Relaxed crystal structures

Te8Se (C2), relaxed in r2SCAN+rVV10:
{"group": "C2", "cell": {"a": 7.712, "b": 4.493, "c": 17.538, "beta": 90.23}, "sites": [["Te", "4c", 0.0002, 0, 0.3298], ["Te", "4c", 0.1313, 0.4024, 0.1038], ["Te", "4c", 0.1321, 0.3927, 0.4434], ["Te", "4c", 0.1321, 0.3954, 0.784], ["Se", "2a", 0, 0.0469, 0]]}

Te2Se (P3m1), relaxed in r2SCAN+rVV10:
{"group": "P3m1", "cell": {"a": 4.086, "c": 6.276}, "sites": [["Te", "1a", 0, 0, 0], ["Se", "1b", "1/3", "2/3", 0.2564], ["Te", "1c", "2/3", "1/3", 0.7011]]}

Te4Se5 (P3m1), relaxed in r2SCAN+rVV10:
{"group": "P3m1", "cell": {"a": 3.994, "c": 18.498}, "sites": [["Te", "1a", 0, 0, 0], ["Se", "1b", "1/3", "2/3", 0.0887], ["Se", "1c", "2/3", "1/3", 0.2336], ["Te", "1a", 0, 0, 0.3226], ["Se", "1b", "1/3", "2/3", 0.4115], ["Se", "1c", "2/3", "1/3", 0.559], ["Te", "1a", 0, 0, 0.6477], ["Se", "1b", "1/3", "2/3", 0.7371], ["Te", "1c", "2/3", "1/3", 0.8963]]}

TeSe2 (P-3m1), relaxed in rev-vdW-DF2:
{"group": "P-3m1", "cell": {"a": 3.982, "c": 5.888}, "sites": [["Te", "1a", 0, 0, 0], ["Se", "2d", "1/3", "2/3", 0.2872]]}

Te4Se5 (C2), relaxed in r2SCAN+rVV10:
{"group": "C2", "cell": {"a": 7.585, "b": 4.347, "c": 16.322, "beta": 90.27}, "sites": [["Te", "4c", 0.0021, 0, 0.6628], ["Te", "4c", 0.1362, 0.5885, 0.8878], ["Se", "2a", 0, 0.9464, 0], ["Se", "4c", 0.1101, 0.615, 0.2247], ["Se", "4c", 0.1154, 0.6223, 0.5518]]}

Te4Se5 (P1), relaxed in r2SCAN+rVV10:
{"group": "P1", "cell": {"a": 7.508, "b": 7.469, "c": 5.446, "alpha": 89.25, "beta": 89.63, "gamma": 118.2}, "sites": [["Se", "1a", 0.837, 0.918, 0.005], ["Te", "1a", 0.0835, 0.9031, 0.328], ["Te", "1a", 0.0852, 0.1757, 0.6751], ["Se", "1a", 0.1818, 0.5891, 0.9919], ["Te", "1a", 0.4216, 0.5722, 0.331], ["Se", "1a", 0.4072, 0.8121, 0.6722], ["Se", "1a", 0.5076, 0.2506, 0.9913], ["Te", "1a", 0.7517, 0.2392, 0.3366], ["Se", "1a", 0.7333, 0.4772, 0.6756]]}

Te2Se (P1), relaxed in r2SCAN+rVV10:
{"group": "P1", "cell": {"a": 7.685, "b": 7.514, "c": 5.64, "alpha": 89.44, "beta": 89.95, "gamma": 118.26}, "sites": [["Se", "1a", 0.84, 0.92, 0.005], ["Te", "1a", 0.073, 0.8983, 0.3289], ["Te", "1a", 0.0755, 0.1717, 0.6738], ["Se", "1a", 0.1718, 0.5846, 0.9884], ["Te", "1a", 0.4063, 0.5664, 0.332], ["Se", "1a", 0.3873, 0.802, 0.6796], ["Te", "1a", 0.4672, 0.2314, 0.0034], ["Te", "1a", 0.7393, 0.2305, 0.3388], ["Te", "1a", 0.7355, 0.5047, 0.6689]]}
